Relaxed structures: amorphous Si54Ge19B15Zn12 oxide

A learned potential made each cell by melting and quenching, and DFT then relaxed it at 0 K.

A cell of the glass, with its volume free (B6Ge7O65Si19Zn4), relaxed in r2SCAN+rVV10:
101
Lattice="10.9636 0 0 0 10.9636 0 0 0 10.9636" pbc="T T T"
O 7.983 7.87 0.157
O 4.677 4.494 0.44
Si 6.369 8.058 0.433
O 9.441 2.448 0.723
O 2.18 3.373 0.739
B 8.301 3.208 0.777
Si 0.53 8.83 0.791
O 1.528 10.121 0.941
Si 6.83 0.042 1.023
O 1.427 7.464 1.036
O 6.146 9.518 1.1
Zn 0.161 3.186 1.398
O 5.837 1.17 1.614
O 5.949 6.943 1.556
Ge 3.489 4.172 1.664
O 3.235 0.842 1.851
O 7.973 3.865 1.937
O 8.177 10.781 1.913
O 10.47 8.982 2.01
Si 1.75 0.247 2.096
Zn 8.671 8.829 2.087
O 0.552 1.351 2.187
Zn 9.487 1.15 2.298
O 2.96 5.639 2.391
Si 4.546 1.473 2.543
Si 1.975 6.941 2.459
O 4.267 3.06 2.712
B 8.879 3.876 2.992
O 0.748 4.043 3.043
O 2.882 8.098 3.142
O 9.363 5.145 3.312
Ge 6.224 6.694 3.261
O 0.705 6.618 3.43
O 9.41 2.73 3.525
O 7.663 7.778 3.545
O 1.807 10.589 3.602
Si 10.92 5.243 3.802
O 6.458 5.09 3.865
O 4.896 0.905 4
Zn 0.476 2.455 4.277
O 5.005 7.257 4.365
Si 3.663 8.143 4.557
O 6.618 9.878 4.555
B 0.928 10.507 4.604
O 10.872 0.486 4.811
Si 7.644 8.706 4.955
O 4.104 9.632 5.003
Si 5.3 10.702 5.027
O 9.129 9.3 5.11
O 4.385 4.092 5.207
O 2.036 2.696 5.317
Si 5.953 4.399 5.279
O 6.786 3.021 5.436
O 10.927 5.003 5.417
O 0.919 9.504 5.503
O 2.661 7.613 5.731
O 8.458 0.98 5.766
Ge 9.677 10.734 5.999
Si 3.157 3.483 6.098
O 7.187 7.822 6.218
O 8.923 5.91 6.298
O 5.719 0.466 6.428
Ge 7.033 1.654 6.483
B 10.077 5.201 6.467
O 6.333 5.374 6.529
Si 1.806 8.7 6.603
O 2.656 4.847 6.881
Si 7.514 6.397 6.96
O 3.886 2.543 7.242
O 2.836 9.709 7.336
O 10.194 10.568 7.61
O 10.392 4.618 7.676
O 0.72 8.224 7.706
O 7.446 2.125 8.101
Si 3.002 5.667 8.195
O 3.738 7.136 8.16
O 9.255 8.558 8.489
O 7.571 6.478 8.576
Si 10.792 9.327 8.663
Si 3.771 2.105 8.784
Si 2.608 10.216 8.866
O 3.512 0.549 9.04
O 1.623 5.89 9.04
O 4.087 4.84 9.127
O 1.052 10.429 9.114
Ge 0.059 5.155 9.192
O 2.416 2.835 9.35
O 5.098 2.394 9.637
Ge 8.777 7.319 9.582
Si 4.061 7.756 9.639
Ge 6.789 2.056 9.71
O 3.22 9.083 9.877
O 5.638 8.021 9.965
O 9.867 6.046 10.138
O 0.445 3.792 10.266
O 10.779 8.733 10.3
B 1.754 3.332 10.38
B 4.229 5.301 10.407
O 7.132 0.488 10.451
O 7.451 3.337 10.669
O 3.771 6.565 10.718

A cell of the glass, with its volume free (B4Ge7O65Si20Zn5), relaxed in r2SCAN+rVV10:
101
Lattice="11.6347 0 0 0 11.6347 0 0 0 11.6347" pbc="T T T"
O 10.261 2.599 0.053
O 8.332 4.75 0.278
O 2.163 9.531 0.334
Si 8.45 10.833 0.303
Si 4.626 1.215 0.417
O 3.2 2.046 0.471
O 2.652 4.57 0.688
O 9.219 9.486 0.725
Ge 3.829 9.653 0.748
O 4.26 11.314 0.669
Si 2.352 6.145 0.822
O 10.083 7.068 1.079
Si 11.163 5.88 1.311
O 5.792 1.701 1.43
O 8.364 0.304 1.542
Si 2.605 3.195 1.518
O 3.66 6.792 1.526
Zn 10.031 1.771 1.675
O 1.008 6.369 1.744
O 1.095 2.755 1.913
Ge 8.682 4.738 1.987
Ge 6.855 0.721 2.431
O 10.374 4.938 2.383
O 4.068 9.133 2.437
O 8.359 3.062 2.452
O 7.574 5.789 2.755
O 3.511 3.208 2.86
Si 4.05 7.515 2.917
O 6.116 10.914 2.952
O 11.035 1.677 3.212
B 0.62 2.207 3.159
O 3.303 0.634 3.281
O 5.488 7.108 3.502
O 7.791 8.419 3.458
Si 7.117 6.999 3.737
Zn 4.257 10.809 3.727
B 8.008 2.729 3.765
O 7.345 1.552 3.903
Si 3.105 2.049 3.986
O 2.892 7.246 3.961
O 1.498 2.254 4.236
Zn 6.684 9.621 4.266
O 8.312 3.563 4.769
O 0.606 7.448 5.159
O 5.053 9.858 5.204
O 4.054 2.238 5.293
O 7.396 6.63 5.305
Si 2.211 7.504 5.427
O 9.966 7.191 5.62
O 2.617 9.058 5.779
B 11.171 7.777 5.916
Si 8.057 3.768 6.361
Si 8.639 6.649 6.357
O 2.701 6.496 6.535
Si 4.004 9.615 6.455
O 6.488 3.745 6.67
O 8.841 5.103 6.807
Si 3.951 2.424 6.9
O 11.215 8.69 6.945
O 3.552 11.12 6.9
O 8.814 2.561 7.157
O 2.456 1.842 7.272
O 4.229 3.95 7.313
B 5.496 4.537 7.263
Zn 4.268 6.87 7.483
O 4.582 8.726 7.623
O 0.988 11.231 7.603
Si 2.423 0.282 7.715
O 5.724 5.757 7.719
O 8.421 7.509 7.709
O 4.988 1.535 7.847
Ge 0.28 9.708 8.137
Ge 9.214 2.536 8.829
O 10.372 1.298 8.946
O 10.529 10.284 9.016
O 1.545 8.89 9.067
O 5.551 10.884 9.122
Si 4.745 0.65 9.174
O 3.071 0.384 9.282
Si 8.037 7.324 9.261
O 6.758 8.255 9.527
O 7.825 5.744 9.591
O 9.991 4.073 9.667
O 7.798 3.042 9.788
Si 10.642 0.004 9.932
Ge 6.007 9.62 10.231
O 0.922 3.095 10.257
Si 8.41 4.469 10.346
O 9.198 7.796 10.285
O 5.131 1.437 10.53
Zn 1.686 1.42 10.587
O 0.4 0.065 10.683
Ge 1.456 8.479 10.761
O 9.289 11.614 10.828
Si 11.21 3.603 10.889
O 2.12 6.872 11.017
O 11.446 8.655 11.208
O 4.739 8.833 11.15
O 6.958 10.486 11.442
O 11.357 5.077 11.558
Si 9.964 8.256 11.623

A cell of the glass, with its volume free (B6Ge7O65Si19Zn4), relaxed in r2SCAN+rVV10:
101
Lattice="11.4547 0 0 0 11.4547 0 0 0 11.4547" pbc="T T T"
Si 7.565 3.263 0.138
O 6.115 9.667 0.086
Si 5.48 8.186 0.337
O 5.973 2.971 0.421
Zn 9.242 9.223 0.419
O 8.949 7.092 0.532
O 2.563 10.071 0.456
O 8.878 11.359 0.459
Zn 10.383 5.883 0.561
O 1.834 7.376 0.721
O 4.161 0.939 0.905
Si 1.939 5.777 0.905
Si 5.072 2.113 1.487
O 8.422 2.809 1.483
Zn 10.19 0.328 1.7
O 0.506 5.4 1.739
O 3.123 5.2 1.843
O 5.434 8.038 1.93
O 10.478 9.731 1.89
O 4.13 3.102 2.349
O 6.152 1.367 2.453
B 3.111 3.963 2.493
B 11.392 9.39 2.849
O 11.25 1.286 2.852
Ge 7.549 2.284 2.905
O 3.097 8.3 2.943
O 0.452 8.13 3.061
O 2.021 3.631 3.282
Si 4.678 8.439 3.276
Ge 0.838 4.913 3.468
O 7.003 3.79 3.589
O 0.54 10.333 3.669
O 5.183 9.908 3.769
O 8.567 1.32 3.928
Si 1.842 7.807 3.855
Si 0.296 0.423 4.095
O 1.729 6.217 4.177
O 10.793 4.668 4.266
O 5.046 7.378 4.424
O 1.623 0.975 4.846
O 6.073 0.559 5.141
B 9.864 4.042 5.064
Si 7.154 4.203 5.146
Si 5.98 10.406 5.092
O 10.549 0.279 5.274
O 8.696 4.695 5.332
O 7.577 7.301 5.306
O 2.259 8.44 5.268
O 9.89 8.752 5.288
O 7.477 9.836 5.282
Si 9.31 1.339 5.39
O 10.06 2.775 5.545
O 6.037 5.264 5.535
Si 6.048 6.855 5.564
Si 8.405 8.594 5.837
B 2.373 0.463 5.867
O 6.794 2.953 6.065
O 3.478 1.121 6.297
Si 6.64 1.405 6.406
O 5.112 9.926 6.378
O 2.016 10.716 6.434
Zn 10.71 9.911 6.482
O 8.236 0.965 6.567
Si 2.19 9.145 6.687
O 5.496 7.354 6.991
O 0.786 8.624 7.329
B 4.126 1.423 7.471
O 8.435 8.543 7.48
Si 4.967 8.781 7.513
O 5.506 1.315 7.568
O 3.354 8.711 7.717
O 10.359 10.723 8.074
O 0.666 0.869 8.2
O 3.422 1.922 8.526
B 10.904 0.324 8.65
O 1.157 6.087 8.7
Ge 0.633 7.738 8.839
O 5.836 9.109 8.813
O 1.154 3.482 9.031
Si 8.847 8.168 9.005
Ge 1.764 1.866 9.108
O 10.435 7.846 9.21
O 8.155 6.729 9.416
O 7.208 0.129 9.507
O 10.277 0.944 9.721
Si 0.877 4.876 9.788
O 4.373 11.095 9.881
O 1.594 8.672 9.957
Ge 6.02 10.41 9.955
O 8.486 9.264 10.125
Ge 8.656 0.693 10.351
O 8.158 2.383 10.401
O 10.911 5.01 10.485
O 1.948 1.113 10.693
O 2.033 5.021 10.957
Si 7.826 6.406 10.968
O 4.039 8.073 11.047
Ge 3.27 0.065 11.169
O 7.835 4.819 11.294
O 6.353 6.962 11.266
Si 2.516 8.565 11.277

A cell of the glass, with its volume free (B6Ge6O63Si19Zn4), relaxed in r2SCAN+rVV10:
98
Lattice="11.223 0 0 0 11.223 0 0 0 11.223" pbc="T T T"
O 7.144 2.86 0.04
O 3.459 7.829 0.282
O 2.735 5.56 0.428
Si 1.909 1.423 0.667
B 3.653 6.532 0.674
O 5.685 0.848 0.752
O 2.044 3.043 0.823
B 4.467 11.132 0.872
O 3.255 0.648 1.023
O 9.914 2.793 1.105
O 4.824 6.256 1.298
Si 10.301 1.189 1.364
Ge 6.242 2.405 1.469
O 0.654 0.984 1.622
O 4.787 3.361 1.711
O 4.761 10.179 1.899
B 9.759 3.582 2.256
O 8.834 4.597 2.281
Ge 4.856 4.948 2.44
O 9.441 0.505 2.54
O 7.188 2.721 2.949
O 6.397 5.273 3.16
Si 7.638 4.266 3.35
O 10.371 3.229 3.391
Si 5.351 10.248 3.374
O 3.495 5.214 3.464
O 6.783 9.52 3.578
O 5.578 0.574 3.879
O 1.819 3.208 3.93
Ge 9.893 11.169 4.14
O 10.737 9.628 4.166
O 4.274 9.592 4.413
Si 2.414 4.604 4.496
Ge 0.273 2.68 4.622
O 11.211 0.959 4.69
B 7.55 9.658 4.719
O 1.323 5.752 4.841
O 8.094 4.467 4.895
O 8.385 10.727 4.903
O 4.934 2.828 5.05
Si 5.217 1.266 5.299
O 1.849 9.901 5.35
Si 0.338 9.353 5.536
Si 3.376 10.25 5.583
O 7.386 8.748 5.723
O 3.808 0.577 5.784
O 0.245 7.804 5.907
O 3.126 4.466 5.955
O 5.733 5.045 5.995
O 0.276 3.484 6.121
Si 4.606 3.933 6.2
Si 7.325 4.919 6.263
Ge 1.197 6.473 6.429
O 6.341 1.117 6.47
O 9.22 1.702 6.538
O 7.743 6.395 6.818
O 10.846 10.142 6.759
O 5.321 7.459 6.909
Si 6.914 7.796 6.915
O 3.851 9.59 7.01
O 2.697 7.119 7.129
Ge 7.697 1.939 7.268
Zn 10.26 3.031 7.398
O 7.569 3.75 7.352
Si 3.951 8.027 7.517
O 4.639 3.336 7.682
O 0.371 5.635 7.709
B 10.462 9.772 7.998
O 7.121 8.621 8.297
O 2.335 2.05 8.426
O 10.421 8.439 8.41
O 1.911 10.918 8.606
Si 3.819 2.56 8.827
Zn 3.776 10.737 8.804
O 10.035 10.758 8.849
O 7.833 1.631 8.999
B 1.805 0.923 9.11
O 10.059 3.979 9.118
O 4.049 8.376 9.098
O 4.685 1.216 9.151
Si 0.035 5.122 9.209
O 1.284 4.395 9.885
Si 10.116 7.821 9.899
Si 7.385 8.561 9.892
Zn 6.343 1.293 10.131
O 3.748 3.581 10.097
O 10.901 6.436 10.115
O 8.539 7.448 10.108
Zn 8.772 3.002 10.249
O 1.341 1.154 10.394
O 7.947 10.032 10.353
Si 9.541 10.444 10.359
Si 4.513 8.674 10.64
O 6.059 8.204 10.731
O 4.4 10.293 10.783
Si 2.467 4.137 10.94
O 10.36 9.115 10.891
O 9.741 0.567 11.2

A cell of the glass, with its volume free (B4Ge7O63Si19Zn5), relaxed in r2SCAN+rVV10:
98
Lattice="11.0343 0 0 0 11.0343 0 0 0 11.0343" pbc="T T T"
Si 5.181 10.486 0.111
O 3.559 10.591 0.166
O 7.217 6.776 0.253
O 5.859 9.046 0.323
Si 8.57 5.943 0.537
B 0.725 1.899 0.955
O 8.217 4.42 0.959
O 3.135 4.968 0.997
Si 6.932 3.44 1.107
Si 1.754 5.822 1.064
O 5.684 0.514 1.179
O 1.936 1.817 1.547
O 10.587 2.28 1.492
O 5.681 4.329 1.573
O 9.473 6.5 1.773
O 2.016 7.241 1.83
O 0.651 5.033 1.958
Si 4.39 5.091 2.044
O 7.203 2.224 2.165
O 4.698 6.692 2.273
Si 6.593 0.725 2.498
O 7.708 10.554 2.463
Si 10.412 5.646 2.778
Ge 3.31 7.481 3.004
Si 2.06 1.64 3.171
Ge 10.386 2.725 3.21
O 3.392 9.182 3.268
O 9.716 4.304 3.398
O 9.731 9.011 3.415
O 1.614 0.112 3.485
O 3.605 1.871 3.482
O 3.894 4.495 3.466
Si 8.185 9.524 3.622
O 5.768 0.53 3.87
O 9.327 1.549 3.89
O 0.979 2.635 3.87
O 7.167 8.304 3.917
O 10.945 6.53 4.03
Si 2.351 9.938 4.266
O 8.051 6.151 4.462
O 3.083 6.698 4.568
Ge 10.653 8.167 4.663
B 7.378 7.238 4.774
O 1.214 8.925 4.815
Ge 4.383 1.149 4.879
Si 3.746 5.236 4.896
O 8.236 10.388 4.992
Si 9.069 0.712 5.24
O 3.358 10.659 5.399
O 5.22 5.378 5.555
Zn 9.4 5.656 5.669
O 10.534 0.27 5.818
O 2.774 4.393 5.858
O 2.874 1.971 5.988
O 5.447 1.966 5.998
O 6.86 7.388 6.13
O 9.786 7.748 6.124
O 8.12 1.502 6.262
O 9.941 4.023 6.338
B 2.38 3.194 6.373
Si 5.828 6.241 6.792
Si 6.645 1.382 6.917
Zn 2.361 0.455 7.099
O 4.527 7.054 7.329
O 6.17 10.881 7.332
O 1.453 3.146 7.38
Zn 8.161 8.385 7.436
Ge 10.482 10.565 7.417
O 1.036 9.691 7.52
Ge 10.976 3.962 7.698
O 6.594 5.406 7.904
O 8.997 9.998 7.946
O 0.206 5.608 8.218
O 0.044 0.903 8.329
O 6.759 2.236 8.251
O 4.585 9.461 8.434
B 5.562 10.413 8.453
Si 4.165 7.895 8.642
O 3.012 0.913 8.803
O 2.56 7.942 8.817
Si 1.225 8.82 8.927
Zn 6.531 3.965 9.002
O 7.109 8.275 9.044
O 10.362 3.225 9.195
O 10.972 7.914 9.233
Si 10.434 1.66 9.599
Si 10.945 6.336 9.617
O 5.827 11.025 9.694
Zn 7.38 1.311 9.865
O 4.883 7.205 9.926
O 1.233 9.904 10.133
Ge 2.306 0.236 10.18
O 9.501 5.966 10.239
O 9.162 1.051 10.28
Si 6.363 7.818 10.367
O 6.588 2.956 10.64
O 1.127 6.033 10.642
O 0.784 1.459 10.655

A cell of the glass, with its volume free (B6Ge7O65Si19Zn4), relaxed in r2SCAN+rVV10:
101
Lattice="11.3374 0 0 0 11.3374 0 0 0 11.3374" pbc="T T T"
O 4.451 2.141 0.016
O 9.193 7.478 0.133
O 9.306 4.011 0.223
O 7.451 1.408 0.262
O 3.684 5.988 0.338
O 1.641 7.561 0.5
Si 0.473 10.383 0.693
Ge 3.746 10.125 0.79
O 4.182 8.47 0.911
O 6.388 3.329 1.114
Si 3.088 7.29 1.136
O 2.025 10.195 1.073
O 10.731 9.306 1.2
O 8.078 9.683 1.233
O 2.298 1.786 1.296
Si 9.28 8.576 1.319
O 0.031 0.444 1.393
Si 3.871 1.649 1.546
O 0.018 3.026 1.554
Si 9.789 3.458 1.644
B 7.787 1.487 1.719
O 4.305 0.115 1.827
Si 0.837 1.707 1.988
O 8.897 2.193 2.067
Si 5.622 3.785 2.441
O 7.1 0.74 2.548
O 4.976 5.304 2.517
O 4.445 2.655 2.646
O 2.896 7.117 2.726
Zn 6.706 10.277 2.657
O 9.699 4.615 2.77
O 9.086 7.841 2.759
O 5.325 9.159 3.272
O 0.36 7.646 3.42
O 1.081 1.618 3.586
O 6.448 4.076 3.862
Si 1.836 7.244 3.913
B 10.16 4.642 4.061
Si 5.531 5.464 4.071
Ge 10.113 7.39 4.091
O 6.266 6.857 4.408
Si 5.977 8.471 4.544
O 1.756 5.789 4.614
O 7.41 9.349 4.587
O 10.726 3.556 4.672
O 10 5.791 4.771
Ge 0.801 2.609 5.002
O 2.405 8.318 4.985
O 4.321 5.19 5.11
O 0.927 10.165 5.193
O 9.654 11.083 5.376
O 2.254 3.438 5.502
B 2.092 9.533 5.529
Si 2.784 4.977 5.559
O 9.826 8.298 5.559
Ge 8.721 9.636 5.698
O 5.221 8.651 5.96
Ge 11.231 11.189 6.16
O 0.401 1.513 6.301
O 2.974 10.087 6.407
O 2.676 5.591 7.048
Si 4.265 9.333 7.062
O 7.943 9.773 7.231
O 6.057 3.541 7.362
Zn 7.168 2.176 7.703
O 11.179 10.512 7.781
O 8.65 1.142 7.879
O 5.096 10.427 7.883
O 3.691 8.157 8.047
Ge 3.608 6.438 8.238
O 5.188 5.777 8.559
Si 5.451 4.164 8.698
B 9.427 1.81 8.753
Si 7.965 9.554 8.805
O 3.643 0.681 8.986
O 9.118 3.126 9.042
O 3.92 3.624 9.011
O 8.056 7.985 9.143
O 10.71 7.735 9.266
Si 10.7 10.931 9.262
Si 5.164 11.218 9.326
O 10.462 1.197 9.423
O 6.002 1.342 9.591
O 9.123 5.647 9.553
O 2.489 6.204 9.598
O 9.242 10.25 9.628
O 6.766 10.314 9.592
Ge 3.329 2.167 9.737
O 1.606 2.429 9.893
Si 9.307 7.223 9.858
O 6.338 3.767 10.021
O 0.016 4.235 9.951
Si 9.732 4.252 10.028
Zn 0.87 7.476 10.214
B 1.196 3.678 10.302
O 0.409 10.462 10.398
O 4.607 10.519 10.692
B 2.783 5.506 10.79
Si 6.21 2.436 10.978
O 2.092 4.381 11.078
Zn 7.753 10.887 11.152
